Relaxed structures from a DFT study of one CO molecule in amorphous Si4O5N2

They can include metastable forms, forms that only their symmetry keeps from distorting, and reference structures, such as a clean host or a free molecule. Many lattices were held, and may come from another functional. Learned potentials proposed many of the starting structures, and made any amorphous part.

A cell of the film with one added CO (1 C, 20 N, 51 O and 40 Si atoms), relaxed in r2SCAN+rVV10:
112
Lattice="11.6342 0.0814 0.1284 0.0726 10.8882 0.2181 0.1301 0.2292 11.4062" pbc="T T T"
O 5.089 1.861 0.284
N 9.231 4.79 0.349
N 11.361 3.087 0.422
Si 1.466 6.369 0.37
O 6.588 4.863 0.508
O 7.715 2.52 0.623
Si 6.625 1.326 0.715
N 0.82 7.952 0.653
C 6.851 7.39 0.921
N 9.873 7.458 0.865
O 4.259 5.189 1.264
Si 9.306 8.985 1.418
Si 9.591 5.901 1.595
N 1.896 5.825 1.963
O 6.964 0.581 2.119
Si 10.932 3.333 2.112
Si 0.352 8.678 2.141
O 10.629 9.673 2.057
O 4.089 7.692 2.318
N 10.933 5.068 2.361
Si 3.528 6.113 2.352
O 8.12 8.82 2.49
O 1.456 9.827 2.505
O 8.375 6.122 2.64
O 0.352 2.332 2.839
O 9.451 2.971 2.756
Si 0.557 5.809 3.05
Si 7.893 7.485 3.391
O 3.174 0.488 3.504
O 5.488 2.157 3.457
N 11.613 7.496 3.477
Si 6.763 1.068 3.665
Si 4.762 7.502 3.84
O 4.021 6.002 3.909
O 6.376 7.381 3.859
Si 1.914 10.466 3.909
Si 4.458 1.16 4.255
Si 9.047 2.954 4.349
O 8.129 1.57 4.391
O 0.899 5.024 4.437
Si 0.313 2.019 4.462
O 8.962 7.724 4.556
N 0.552 0.32 4.693
O 4.414 8.736 4.812
O 7.97 4.047 4.945
Si 10.523 7.529 4.856
O 1.918 9.171 4.911
N 5.819 10.953 4.852
O 1.64 2.716 5.079
N 10.618 3.135 5.174
O 3.981 1.791 5.638
O 10.847 8.927 5.592
Si 11.424 4.669 5.726
O 10.608 6.108 5.714
Si 0.586 9.633 5.748
O 3.662 4.341 5.822
Si 5.26 9.694 5.825
Si 2.928 2.922 6.003
O 5.134 6.637 6.115
O 7.659 6.352 6.171
Si 7.599 4.747 6.374
O 6.484 8.844 6.486
Si 4.595 5.25 6.756
Si 6.495 7.262 6.782
O 4.249 10.266 7.014
O 0.456 4.28 7.08
O 0.928 9.062 7.219
N 6.083 4.44 7.266
O 8.881 4.399 7.279
O 2.516 2.734 7.546
O 3.62 5.813 7.928
Si 1.316 3.536 8.276
O 9.563 2.257 8.425
O 6.508 7.022 8.387
O 11.274 11.007 8.397
Si 3.738 10.155 8.564
Si 9.124 3.774 8.724
Si 0.562 9.638 8.669
Si 10.059 0.863 9.039
O 5.639 2.395 8.966
Si 6.079 3.955 8.958
N 4.388 8.689 9.124
O 0.612 2.436 9.217
N 2.084 10.11 9.209
O 8.839 10.817 9.16
O 1.997 4.504 9.389
O 10.412 4.46 9.434
Si 3.318 5.438 9.467
Si 5.927 8.053 9.484
N 3.981 0.486 9.609
N 7.695 4.059 9.639
O 7.062 9.151 9.657
O 11.327 8.71 9.787
N 4.859 4.777 9.96
Si 5.302 1.363 10.172
Si 7.881 10.333 10.348
O 10.644 1.028 10.564
N 2.814 6.713 10.573
N 6.734 0.568 10.721
Si 0.321 1.882 10.725
Si 3.806 8.134 10.661
Si 2.677 10.76 10.69
N 0.186 6.049 10.918
N 5.313 7.316 10.923
Si 10.864 4.728 10.966
Si 11.284 7.793 11.148
O 1.584 0.923 11.2
Si 7.926 4.217 11.352
Si 5.319 5.643 11.378
O 7.735 7.506 11.467
O 3.27 9.438 11.511
O 8.88 10.009 11.567

A cell of the film with one added CO (1 C, 20 N, 51 O and 40 Si atoms), relaxed in r2SCAN+rVV10:
112
Lattice="11.6342 0.0814 0.1284 0.0726 10.8882 0.2181 0.1301 0.2292 11.4062" pbc="T T T"
O 3.123 9.228 0.235
O 5.03 1.823 0.367
N 9.247 4.698 0.388
Si 1.427 6.429 0.41
N 11.402 3.098 0.494
O 6.691 4.933 0.591
O 7.64 2.481 0.677
N 9.635 7.404 0.744
N 0.667 7.963 0.719
Si 6.563 1.276 0.775
O 4.307 5.19 1.392
Si 9.121 8.903 1.429
Si 9.494 5.864 1.593
N 1.848 5.836 1.99
O 6.905 0.55 2.189
Si 10.905 3.35 2.167
Si 0.215 8.672 2.215
O 10.404 9.52 2.216
O 7.818 8.636 2.335
N 10.873 5.092 2.39
Si 3.471 6.102 2.416
O 4.038 7.683 2.383
O 8.263 6.033 2.627
O 1.275 9.872 2.552
O 9.428 2.969 2.822
O 0.325 2.37 2.92
Si 0.508 5.809 3.085
Si 7.771 7.388 3.37
O 3.103 0.468 3.534
O 5.414 2.139 3.51
N 11.566 7.48 3.53
Si 6.701 1.066 3.728
O 6.274 7.254 3.889
Si 4.673 7.482 3.922
Si 1.818 10.481 3.945
O 3.873 6.02 4.002
Si 4.385 1.134 4.303
O 8.066 1.588 4.442
Si 9.008 2.961 4.413
Si 0.27 2.045 4.54
O 0.844 5.028 4.478
O 8.895 7.725 4.464
N 0.488 0.342 4.758
Si 10.441 7.53 4.865
O 4.374 8.728 4.888
O 1.837 9.178 4.937
N 5.76 10.945 4.919
O 7.94 4.054 5.027
O 1.593 2.738 5.173
N 10.573 3.153 5.252
O 10.763 8.942 5.582
O 3.899 1.751 5.691
O 10.54 6.122 5.747
Si 11.386 4.693 5.79
Si 0.503 9.637 5.78
O 3.683 4.325 5.886
Si 5.224 9.683 5.899
Si 2.903 2.93 6.072
O 7.601 6.372 6.213
O 5.087 6.647 6.215
Si 7.576 4.77 6.448
O 6.458 8.846 6.557
Si 4.578 5.244 6.848
Si 6.451 7.269 6.882
O 0.449 4.336 7.148
O 4.222 10.212 7.112
O 0.829 9.064 7.253
N 6.075 4.455 7.358
O 8.871 4.479 7.359
O 2.519 2.795 7.623
O 9.284 7.954 7.823
O 3.619 5.798 8.033
O 9.556 2.271 8.383
Si 1.323 3.6 8.357
O 6.493 7.029 8.489
O 11.282 11.032 8.494
C 9.446 7.251 8.7
Si 0.549 9.636 8.724
Si 3.757 10.114 8.672
Si 9.125 3.775 8.768
Si 10.033 0.902 9.074
O 5.563 2.442 9.075
Si 6.069 3.984 9.057
O 8.795 10.873 9.223
O 0.646 2.465 9.281
N 4.534 8.749 9.331
N 2.095 10.002 9.277
O 10.433 4.4 9.491
O 2.013 4.55 9.494
Si 3.35 5.479 9.595
N 3.908 0.503 9.671
N 7.698 4.023 9.699
Si 6.044 8.035 9.683
O 11.294 8.745 9.849
O 7.324 8.957 9.898
N 4.911 4.864 10.089
Si 5.231 1.365 10.242
Si 7.893 10.347 10.44
O 10.58 1.131 10.6
N 2.876 6.777 10.704
N 6.65 0.519 10.762
Si 0.308 1.901 10.772
Si 2.634 10.725 10.757
N 0.17 6.067 10.936
Si 3.925 8.17 10.857
Si 10.887 4.711 11.013
O 1.512 0.871 11.239
N 5.464 7.389 11.172
Si 11.174 7.776 11.169
Si 7.924 4.171 11.408
Si 5.401 5.713 11.534
O 8.893 10.154 11.679

A cell of the film with one added CO (1 C, 20 N, 51 O and 40 Si atoms), relaxed in r2SCAN+rVV10:
112
Lattice="11.6342 0.0814 0.1284 0.0726 10.8882 0.2181 0.1301 0.2292 11.4062" pbc="T T T"
O 5.087 1.865 0.286
N 9.229 4.793 0.349
N 11.358 3.089 0.423
Si 1.466 6.371 0.371
O 6.593 4.876 0.504
O 7.71 2.522 0.619
Si 6.621 1.325 0.717
N 0.817 7.953 0.653
N 9.867 7.459 0.86
C 6.806 7.424 0.964
O 4.262 5.197 1.264
Si 9.304 8.987 1.417
Si 9.586 5.905 1.595
N 1.896 5.827 1.964
O 6.966 0.581 2.119
Si 10.929 3.336 2.113
Si 0.351 8.679 2.141
O 10.629 9.673 2.056
O 4.079 7.699 2.33
N 10.929 5.071 2.361
Si 3.528 6.116 2.354
O 8.125 8.826 2.499
O 1.455 9.829 2.502
O 8.371 6.13 2.644
O 0.348 2.334 2.839
O 9.447 2.974 2.757
Si 0.555 5.811 3.049
Si 7.894 7.491 3.401
O 3.173 0.489 3.502
O 5.489 2.157 3.454
N 11.611 7.498 3.477
Si 6.764 1.067 3.666
Si 4.761 7.503 3.849
O 4.032 5.996 3.907
O 6.377 7.393 3.872
Si 1.913 10.467 3.907
Si 4.458 1.162 4.253
O 8.129 1.57 4.392
Si 9.045 2.955 4.351
O 0.898 5.025 4.436
Si 0.311 2.02 4.461
O 8.963 7.727 4.565
N 0.552 0.322 4.692
O 4.409 8.737 4.821
O 7.967 4.047 4.946
Si 10.525 7.53 4.859
O 1.916 9.172 4.908
N 5.817 10.953 4.852
O 1.638 2.717 5.078
N 10.616 3.136 5.175
O 3.982 1.798 5.633
O 10.849 8.928 5.596
Si 11.424 4.67 5.726
O 10.61 6.109 5.717
Si 0.588 9.636 5.748
O 3.655 4.345 5.826
Si 5.256 9.698 5.829
Si 2.926 2.924 6.002
O 5.13 6.638 6.115
O 7.655 6.353 6.171
Si 7.596 4.748 6.375
O 6.479 8.848 6.492
Si 4.592 5.252 6.758
Si 6.491 7.264 6.782
O 4.245 10.276 7.016
O 0.456 4.279 7.081
O 0.934 9.069 7.219
N 6.08 4.44 7.266
O 8.879 4.405 7.278
O 2.513 2.73 7.544
O 3.621 5.817 7.931
Si 1.316 3.535 8.277
O 9.568 2.263 8.42
O 6.503 7.021 8.386
O 11.268 11.005 8.398
Si 3.735 10.162 8.566
Si 9.125 3.778 8.723
Si 0.56 9.639 8.669
Si 10.056 0.868 9.038
O 5.642 2.393 8.969
Si 6.078 3.954 8.958
N 4.39 8.698 9.124
O 0.612 2.436 9.218
N 2.081 10.111 9.212
O 8.829 10.832 9.162
O 1.998 4.503 9.389
O 10.411 4.464 9.434
Si 3.318 5.439 9.469
Si 5.928 8.056 9.483
N 3.974 0.493 9.612
N 7.695 4.061 9.638
O 7.074 9.142 9.656
O 11.326 8.709 9.785
N 4.859 4.776 9.962
Si 5.297 1.364 10.176
Si 7.879 10.333 10.351
O 10.64 1.033 10.563
N 2.812 6.715 10.572
N 6.723 0.56 10.727
Si 0.319 1.883 10.726
Si 3.805 8.136 10.658
Si 2.673 10.761 10.693
N 0.186 6.05 10.918
N 5.31 7.318 10.917
Si 10.863 4.73 10.967
Si 11.281 7.793 11.147
O 1.579 0.922 11.205
Si 7.925 4.219 11.35
Si 5.32 5.647 11.376
O 7.706 7.554 11.524
O 3.269 9.438 11.512
O 8.881 10.017 11.569

A cell of the film with one added CO (1 C, 20 N, 51 O and 40 Si atoms), relaxed in r2SCAN+rVV10:
112
Lattice="11.6342 0.0814 0.1284 0.0726 10.8882 0.2181 0.1301 0.2292 11.4062" pbc="T T T"
O 5.135 1.794 0.273
N 9.318 4.701 0.282
Si 1.487 6.357 0.34
N 11.438 3.048 0.406
O 6.763 4.982 0.477
O 7.73 2.547 0.623
N 9.709 7.38 0.648
Si 6.697 1.315 0.664
N 0.739 7.894 0.65
O 5.672 9.46 1.152
O 4.369 5.128 1.303
Si 9.205 8.874 1.354
Si 9.571 5.842 1.502
N 1.911 5.756 1.918
C 4.966 9.913 1.919
O 7.068 0.606 2.087
Si 10.958 3.308 2.085
Si 0.297 8.623 2.14
O 10.499 9.487 2.126
N 10.934 5.052 2.306
O 7.938 8.606 2.303
Si 3.534 6.003 2.359
O 4.051 7.589 2.371
O 8.337 5.998 2.533
O 1.361 9.825 2.466
O 9.484 2.934 2.745
O 0.378 2.325 2.836
Si 0.569 5.757 3.011
Si 7.853 7.338 3.303
O 5.47 2.101 3.4
O 3.11 0.488 3.512
N 11.637 7.434 3.463
Si 6.773 1.056 3.631
O 6.347 7.204 3.799
O 3.98 5.889 3.936
Si 4.738 7.379 3.895
Si 1.865 10.446 3.87
Si 4.448 1.103 4.211
Si 9.067 2.942 4.336
O 8.112 1.581 4.393
O 0.908 4.97 4.399
O 8.968 7.649 4.41
Si 0.326 1.993 4.457
N 0.516 0.286 4.672
Si 10.515 7.471 4.806
O 4.442 8.662 4.823
N 5.827 10.901 4.797
O 8.01 4.063 4.923
O 1.892 9.136 4.85
O 1.665 2.666 5.085
N 10.636 3.109 5.172
O 10.818 8.874 5.55
O 4.02 1.745 5.611
Si 11.452 4.638 5.714
O 10.616 6.067 5.688
Si 0.561 9.586 5.705
Si 5.3 9.647 5.8
O 3.702 4.292 5.858
Si 2.966 2.868 5.998
O 5.187 6.604 6.113
O 7.719 6.356 6.191
Si 7.653 4.745 6.366
O 6.535 8.814 6.466
Si 4.644 5.216 6.766
Si 6.539 7.242 6.815
O 4.311 10.2 7.016
O 0.523 4.269 7.062
O 0.931 9.01 7.166
N 6.144 4.436 7.264
O 8.936 4.367 7.256
O 2.558 2.68 7.54
O 3.704 5.8 7.953
Si 1.386 3.524 8.265
O 9.598 2.199 8.377
O 6.575 7.016 8.42
O 11.381 10.995 8.381
Si 0.628 9.589 8.628
Si 3.832 10.085 8.572
Si 9.178 3.718 8.691
O 5.581 2.435 8.949
Si 10.133 0.822 9.001
Si 6.126 3.962 8.959
O 8.948 10.726 9.128
O 0.674 2.43 9.205
N 4.552 8.68 9.204
N 2.166 10.018 9.168
O 10.477 4.394 9.388
O 2.093 4.479 9.382
Si 3.41 5.426 9.498
N 4.037 0.431 9.612
N 7.748 4.005 9.607
Si 6.075 8.012 9.6
O 11.371 8.675 9.737
O 7.302 8.987 9.842
N 4.968 4.82 10.001
Si 5.342 1.357 10.136
Si 7.981 10.336 10.347
O 10.694 1.015 10.53
N 6.846 0.644 10.594
N 2.911 6.703 10.608
Si 0.379 1.85 10.7
Si 3.932 8.105 10.72
Si 2.714 10.7 10.658
N 0.235 6.017 10.85
Si 10.947 4.67 10.916
N 5.47 7.351 11.067
Si 11.256 7.738 11.08
O 1.623 0.864 11.157
Si 7.987 4.207 11.306
Si 5.443 5.685 11.437
O 3.242 9.375 11.513
O 8.928 10.123 11.623

A cell of the film with one added CO (1 C, 20 N, 51 O and 40 Si atoms), relaxed in r2SCAN+rVV10:
112
Lattice="11.4349 -0.0912 0.0639 -0.0918 11.4043 0.1485 0.0654 0.1486 11.1513" pbc="T T T"
O 7.429 5.52 0.284
Si 4.663 2.62 0.376
Si 1.976 7.772 0.411
Si 1.483 10.511 0.418
O 6.226 3.076 0.577
O 0.443 7.325 0.6
Si 7.672 2.355 0.747
N 3.497 3.812 0.906
O 9.161 7.464 0.86
N 2.959 6.521 1.035
N 7.193 0.733 1.095
O 11.017 2.236 1.147
N 2.451 9.298 1.107
O 7.67 9.543 1.216
N 9.737 11.205 1.181
N 4.308 1.189 1.281
O 10.203 5.153 1.266
N 5.601 7.324 1.32
O 0.957 0.022 1.432
Si 10.533 6.756 1.371
Si 5.687 0.292 1.799
Si 11.037 0.747 1.829
Si 8.194 10.946 1.839
Si 6.462 8.714 1.917
O 8.458 3.076 1.971
N 5.274 9.985 1.981
Si 4.175 6.843 2.216
Si 9.256 4.413 2.368
Si 3.626 9.634 2.382
Si 3.272 4.065 2.638
Si 3.381 1.223 2.763
O 8.107 5.459 2.861
O 1.824 1.577 3.041
O 1.696 4.378 3.006
O 10.838 7.105 2.952
N 4.307 5.386 3.147
O 3.738 8.156 3.11
O 7.295 8.12 3.217
O 3.215 10.98 3.24
O 5.763 0.776 3.389
O 10.838 0.88 3.433
O 3.862 2.718 3.362
O 10.36 4.04 3.496
O 7.987 11.05 3.515
Si 7.75 6.7 3.832
Si 0.427 4.244 4.031
Si 0.729 1.429 4.204
Si 7.047 0.504 4.365
Si 10.77 6.87 4.535
Si 5.195 5.253 4.616
O 7.741 1.956 4.745
O 6.436 6.299 4.713
O 0.592 2.879 4.906
O 5.867 3.799 4.883
N 9.098 6.683 4.905
N 0.332 5.61 5.055
O 1.171 0.347 5.286
O -0.022 8.178 5.331
Si 7.126 3.155 5.662
O 4.184 5.596 5.832
N 6.263 11.312 6.01
O 8.152 4.352 6.074
Si 8.697 5.849 6.327
Si 0.424 5.579 6.752
Si 0.416 8.375 6.893
O 1.419 9.626 6.931
Si 0.817 11.126 6.879
O 6.626 2.425 7.031
Si 5.807 1.019 7.17
O 10.218 5.755 7.163
O 10.66 11.005 7.249
O 8.283 10.001 7.284
Si 6.691 10.201 7.305
O 9.892 2.615 7.428
Si 4.438 5.617 7.431
O 4.29 1.532 7.53
N 1.097 6.939 7.53
N 8.206 6.936 7.507
O 0.947 4.322 7.579
O 6.088 8.711 7.561
C 9.249 1.744 7.78
O 5.938 6.003 7.813
O 1.605 0.546 7.879
N 10.465 8.481 7.928
O 4.048 4.146 7.954
Si 9.681 9.985 8.048
O 3.619 6.836 8.082
Si 6.75 7.353 8.243
Si 9.706 6.995 8.347
O 6.15 11.293 8.43
Si 3.823 2.686 8.599
Si 2.209 6.855 8.849
N 2.197 2.647 9.193
Si 1.269 4.064 9.178
Si 1.44 1.135 9.361
O 9.403 10.386 9.613
N 2.161 5.391 9.814
N 9.803 6.349 9.809
O 4.716 2.514 9.93
N 7.036 7.502 9.934
O 2.214 8.065 9.926
N 11.227 1.06 10.006
O 11.294 3.725 10.001
O 2.367 0.205 10.332
O 4.863 5.721 10.515
O 8.915 2.538 10.72
Si 10.56 2.495 10.74
Si 8.53 6.779 10.732
Si 10.411 10.973 10.727
O 0.238 10.03 10.799
Si 3.35 5.377 11.097
Si 6.145 6.553 11.081

A cell of the film with one added CO (1 C, 20 N, 51 O and 40 Si atoms), relaxed in r2SCAN+rVV10:
112
Lattice="11.4349 -0.0912 0.0639 -0.0918 11.4043 0.1485 0.0654 0.1486 11.1513" pbc="T T T"
O 7.425 5.519 0.282
Si 4.652 2.616 0.388
Si 1.958 7.762 0.429
Si 1.447 10.505 0.446
O 6.213 3.078 0.585
O 0.428 7.316 0.612
Si 7.658 2.35 0.739
N 3.491 3.81 0.915
O 9.144 7.466 0.866
N 2.953 6.515 1.042
N 7.17 0.729 1.083
O 11.002 2.231 1.126
N 2.42 9.291 1.129
O 7.648 9.538 1.209
N 9.712 11.213 1.165
N 4.291 1.185 1.29
O 10.183 5.152 1.26
N 5.594 7.316 1.328
Si 10.513 6.753 1.373
O 0.824 11.406 1.613
Si 5.671 0.288 1.804
Si 11.005 0.752 1.828
Si 8.173 10.944 1.823
Si 6.447 8.71 1.925
O 8.451 3.069 1.962
N 5.26 9.981 2.009
Si 4.171 6.835 2.225
Si 9.242 4.407 2.364
Si 3.61 9.629 2.396
Si 3.27 4.062 2.648
Si 3.365 1.221 2.772
O 8.096 5.45 2.869
O 1.808 1.583 3.036
O 1.693 4.38 3.008
O 10.822 7.102 2.952
O 3.726 8.147 3.118
N 4.309 5.378 3.162
O 7.29 8.116 3.221
O 3.197 10.979 3.25
O 5.76 0.788 3.388
O 10.815 0.897 3.433
O 3.853 2.714 3.376
O 10.354 4.041 3.486
O 7.981 11.052 3.499
Si 7.745 6.697 3.839
Si 0.419 4.247 4.025
Si 0.712 1.436 4.202
Si 7.052 0.515 4.351
Si 10.765 6.87 4.533
Si 5.199 5.246 4.635
O 7.755 1.961 4.728
O 6.437 6.297 4.729
O 0.577 2.886 4.906
O 5.891 3.803 4.927
N 9.095 6.682 4.909
N 0.327 5.611 5.05
O 1.167 0.368 5.292
O -0.021 8.176 5.324
Si 7.169 3.151 5.676
O 4.179 5.593 5.845
N 6.275 11.319 5.996
O 8.214 4.332 6.091
Si 8.714 5.849 6.334
Si 0.434 5.582 6.744
Si 0.43 8.378 6.881
O 1.42 9.634 6.903
Si 0.831 11.14 6.886
O 6.705 2.413 7.049
Si 5.856 1.03 7.17
O 10.235 5.767 7.17
O 8.333 10.015 7.221
Si 6.744 10.213 7.27
O 10.678 11.053 7.281
Si 4.443 5.621 7.444
O 4.341 1.537 7.539
N 1.115 6.94 7.517
N 8.222 6.937 7.513
O 6.136 8.727 7.544
O 0.936 4.315 7.571
O 5.946 6.018 7.803
O 1.65 0.517 7.899
N 10.487 8.493 7.926
O 4.065 4.146 7.97
Si 9.705 9.999 8.034
O 3.627 6.836 8.111
Si 6.767 7.359 8.241
Si 9.722 7.009 8.351
O 6.265 11.318 8.416
Si 3.833 2.68 8.603
Si 2.202 6.846 8.855
N 2.197 2.64 9.181
Si 1.264 4.054 9.171
C 4.113 9.919 9.198
Si 1.435 1.13 9.366
O 9.383 10.395 9.593
N 2.156 5.379 9.814
N 9.812 6.371 9.816
O 4.707 2.497 9.944
N 7.035 7.499 9.933
O 2.17 8.046 9.939
N 11.212 1.058 9.982
O 11.281 3.717 9.979
O 4.654 9.578 10.141
O 2.337 0.222 10.382
O 4.856 5.72 10.519
O 8.894 2.53 10.705
Si 10.54 2.488 10.716
Si 8.525 6.782 10.732
Si 10.391 10.978 10.714
O 0.214 10.031 10.802
Si 3.344 5.372 11.101
Si 6.14 6.553 11.083

A cell of the film with one added CO (1 C, 20 N, 51 O and 40 Si atoms), relaxed in r2SCAN+rVV10:
112
Lattice="11.4349 -0.0912 0.0639 -0.0918 11.4043 0.1485 0.0654 0.1486 11.1513" pbc="T T T"
O 7.434 5.505 0.291
Si 4.662 2.615 0.387
Si 1.978 7.772 0.412
Si 1.476 10.518 0.385
O 6.223 3.074 0.593
O 0.445 7.329 0.606
Si 7.671 2.352 0.743
N 3.496 3.807 0.914
O 9.16 7.46 0.865
N 2.962 6.516 1.032
N 7.196 0.731 1.102
O 11.011 2.263 1.097
N 2.443 9.31 1.09
O 7.681 9.54 1.229
N 9.74 11.219 1.175
N 4.309 1.18 1.288
O 10.213 5.159 1.274
N 5.609 7.313 1.32
O 0.975 0.076 1.379
Si 10.535 6.762 1.379
Si 5.691 0.284 1.804
Si 11.042 0.781 1.789
Si 8.203 10.947 1.844
Si 6.468 8.706 1.919
O 8.472 3.074 1.959
N 5.277 9.976 1.971
Si 4.182 6.831 2.212
Si 9.264 4.41 2.368
Si 3.624 9.63 2.357
Si 3.282 4.057 2.647
Si 3.385 1.213 2.773
O 8.112 5.451 2.866
O 1.706 4.368 3.021
O 10.839 7.12 2.96
O 1.833 1.564 3.068
O 3.726 8.15 3.075
N 4.322 5.376 3.154
O 7.29 8.109 3.224
O 3.214 10.966 3.232
O 5.768 0.751 3.4
O 10.826 0.922 3.386
O 3.874 2.709 3.367
O 10.368 4.041 3.496
O 8.002 11.044 3.519
Si 7.754 6.69 3.84
Si 0.432 4.243 4.039
Si 0.703 1.428 4.195
Si 7.064 0.497 4.369
Si 10.773 6.875 4.542
Si 5.208 5.236 4.631
O 7.755 1.95 4.739
O 6.449 6.283 4.732
O 0.582 2.873 4.914
O 5.894 3.792 4.927
N 9.103 6.673 4.911
N 0.341 5.617 5.055
O 1.067 0.3 5.257
O -0.031 8.182 5.352
Si 7.162 3.133 5.689
O 3.873 8.874 5.705
O 4.183 5.578 5.836
N 6.297 11.31 6.021
O 8.212 4.313 6.098
C 3.747 9.943 6.069
Si 8.71 5.832 6.332
Si 0.436 5.591 6.751
Si 0.384 8.38 6.921
Si 0.744 11.165 6.888
O 1.333 9.663 7.004
O 6.685 2.392 7.059
Si 5.818 1.015 7.179
O 10.232 5.758 7.17
O 8.277 9.988 7.296
Si 6.692 10.192 7.317
O 10.601 11.061 7.314
Si 4.436 5.612 7.435
O 4.309 1.549 7.535
N 8.204 6.912 7.511
N 1.096 6.952 7.537
O 0.959 4.323 7.563
O 6.095 8.702 7.583
O 1.581 0.642 7.812
O 5.936 5.994 7.817
O 4.047 4.147 7.972
N 10.438 8.481 7.953
O 3.617 6.832 8.085
Si 9.66 9.987 8.079
Si 6.753 7.338 8.251
Si 9.697 6.983 8.359
O 6.144 11.281 8.439
Si 3.827 2.685 8.612
Si 2.209 6.856 8.854
N 2.2 2.655 9.214
Si 1.268 4.066 9.169
Si 1.424 1.147 9.329
O 9.361 10.388 9.637
N 2.154 5.392 9.817
N 9.806 6.335 9.818
O 4.719 2.505 9.942
O 11.267 3.726 9.944
N 7.041 7.486 9.94
O 2.217 8.067 9.927
N 11.21 1.059 9.975
O 2.35 0.174 10.259
O 4.864 5.708 10.519
O 8.892 2.532 10.696
Si 10.537 2.499 10.692
Si 8.533 6.766 10.742
Si 10.397 10.98 10.723
O 0.217 10.029 10.798
Si 3.348 5.369 11.098
Si 6.149 6.536 11.085

A cell of the film with one added CO (1 C, 20 N, 51 O and 40 Si atoms), relaxed in r2SCAN+rVV10:
112
Lattice="11.4349 -0.0912 0.0639 -0.0918 11.4043 0.1485 0.0654 0.1486 11.1513" pbc="T T T"
O 7.433 5.561 0.315
Si 4.662 2.612 0.386
Si 1.978 7.766 0.41
Si 1.479 10.504 0.429
O 6.225 3.062 0.609
O 0.445 7.317 0.586
Si 7.669 2.335 0.787
N 3.496 3.807 0.906
O 9.174 7.49 0.86
N 2.954 6.512 1.037
N 7.186 0.717 1.113
N 2.449 9.289 1.112
O 11.033 2.213 1.168
O 7.652 9.531 1.2
N 9.735 11.187 1.19
N 4.299 1.182 1.29
O 10.188 5.161 1.258
N 5.583 7.33 1.313
Si 10.536 6.76 1.367
O 0.856 11.395 1.607
Si 5.675 0.283 1.809
Si 11.032 0.725 1.85
Si 8.188 10.923 1.837
Si 6.446 8.711 1.916
O 8.455 3.081 1.995
N 5.261 9.98 1.99
Si 4.168 6.838 2.217
Si 9.252 4.423 2.37
Si 3.615 9.626 2.392
Si 3.273 4.061 2.638
Si 3.369 1.217 2.77
O 8.105 5.466 2.867
O 10.853 7.103 2.947
O 1.812 1.574 3.049
O 1.699 4.379 3.01
N 4.315 5.379 3.14
O 3.729 8.147 3.117
O 7.28 8.121 3.214
O 3.204 10.974 3.248
O 5.757 0.768 3.396
O 3.854 2.713 3.366
O 10.829 0.864 3.452
O 10.365 4.057 3.489
O 7.979 11.013 3.512
Si 7.746 6.708 3.834
Si 0.429 4.251 4.031
Si 0.718 1.431 4.216
Si 7.05 0.485 4.355
Si 10.775 6.876 4.53
Si 5.207 5.237 4.606
O 7.768 1.93 4.704
O 6.436 6.298 4.72
O 5.901 3.789 4.849
O 0.578 2.886 4.909
N 9.1 6.703 4.898
N 0.334 5.615 5.058
O 1.169 0.365 5.309
O -0.015 8.183 5.325
Si 7.166 3.137 5.615
O 4.176 5.549 5.816
O 8.199 4.339 6.007
N 6.256 11.305 5.998
Si 8.702 5.849 6.309
Si 0.418 5.585 6.755
Si 0.41 8.382 6.889
O 1.401 9.638 6.934
Si 0.811 11.145 6.901
O 6.666 2.405 6.98
Si 5.813 1.029 7.148
O 10.217 5.777 7.154
O 8.291 10.038 7.28
Si 6.697 10.218 7.3
O 10.657 11.06 7.291
Si 4.427 5.617 7.414
O 4.306 1.555 7.522
N 1.083 6.946 7.536
N 8.197 6.929 7.495
O 0.909 4.318 7.591
O 6.095 8.734 7.56
O 5.918 6.047 7.759
O 1.638 0.53 7.902
N 10.453 8.499 7.915
O 4.062 4.154 7.976
O 3.599 6.832 8.058
Si 9.684 10.009 8.052
Si 6.744 7.367 8.228
Si 9.697 7.011 8.334
O 6.168 11.32 8.421
Si 3.83 2.69 8.608
C 8.274 3.948 8.761
Si 2.203 6.855 8.848
N 2.198 2.651 9.194
Si 1.259 4.062 9.187
O 7.215 4.077 9.158
Si 1.449 1.134 9.376
O 9.393 10.397 9.618
N 2.157 5.391 9.813
N 9.79 6.379 9.804
O 4.713 2.497 9.942
N 7.026 7.502 9.922
O 2.225 8.064 9.926
N 11.233 1.054 10.011
O 11.297 3.718 10.033
O 2.37 0.216 10.364
O 4.861 5.721 10.512
Si 8.525 6.813 10.739
Si 10.412 10.97 10.733
O 8.931 2.477 10.781
Si 10.574 2.475 10.761
O 0.24 10.027 10.796
Si 3.349 5.372 11.095
Si 6.138 6.56 11.078
